Relaxed crystal structures

LiAuSe (Fddd), relaxed in r2SCAN+rVV10:
{"group": "Fddd", "origin": 2, "cell": {"a": 9.258, "b": 9.373, "c": 11.612}, "sites": [["Li", "16g", 0.125, 0.125, 0.4677], ["Au", "16c", 0, 0, 0], ["Se", "16e", 0.4178, 0.125, 0.125]]}

AgAuSe (Fddd), relaxed in r2SCAN+rVV10:
{"group": "Fddd", "origin": 2, "cell": {"a": 9.031, "b": 10.387, "c": 11.5}, "sites": [["Ag", "16g", 0.125, 0.125, 0.446], ["Au", "16c", 0, 0, 0], ["Se", "16e", 0.4159, 0.125, 0.125]]}

TlAuSe (Cmcm), relaxed in PBEsol:
{"group": "Cmcm", "cell": {"a": 6.469, "b": 7.518, "c": 6.886}, "sites": [["Tl", "4c", 0, 0.6651, 0.25], ["Au", "4a", 0, 0, 0], ["Se", "4c", 0, 0.229, 0.25]]}

TlAuSe (Pmma), relaxed in PBEsol:
{"group": "Pmma", "cell": {"a": 8.028, "b": 4.854, "c": 4.391}, "sites": [["Tl", "2d", 0, 0.5, 0.5], ["Au", "2a", 0, 0, 0], ["Se", "2e", 0.25, 0, 0.3144]]}

TlAgSe (P213), relaxed in r2SCAN+rVV10:
{"group": "P2_13", "cell": {"a": 6.836}, "sites": [["Tl", "4a", 0.1475, 0.1475, 0.1475], ["Ag", "4a", 0.3988, 0.3988, 0.3988], ["Se", "4a", 0.7883, 0.7883, 0.7883]]}

TlAuSe (Cmme), relaxed in r2SCAN+rVV10:
{"group": "Cmme", "cell": {"a": 6.323, "b": 6.847, "c": 7.668}, "sites": [["Tl", "4g", 0, 0.25, 0.6741], ["Au", "4c", 0, 0, 0], ["Se", "4g", 0, 0.25, 0.2304]]}

TlAgSe (P-62m), relaxed in r2SCAN+rVV10:
{"group": "P-62m", "cell": {"a": 7.09, "c": 4.942}, "sites": [["Tl", "3g", 0.5594, 0, 0.5], ["Ag", "3f", 0.2385, 0, 0], ["Se", "2c", "1/3", "2/3", 0], ["Se", "1b", 0, 0, 0.5]]}

TlAuSe (Pmma), relaxed in r2SCAN+rVV10:
{"group": "Pmma", "cell": {"a": 6.306, "b": 4.497, "c": 5.758}, "sites": [["Tl", "2f", 0.25, 0.5, 0.718], ["Au", "2a", 0, 0, 0], ["Se", "2e", 0.25, 0, 0.3245]]}

AgCuSe (P4/nmm), relaxed in r2SCAN+rVV10:
{"group": "P4/nmm", "origin": 2, "cell": {"a": 4.096, "c": 6.16}, "sites": [["Ag", "2c", 0.25, 0.25, 0.3085], ["Cu", "2a", 0.75, 0.25, 0], ["Se", "2c", 0.25, 0.25, 0.7498]]}
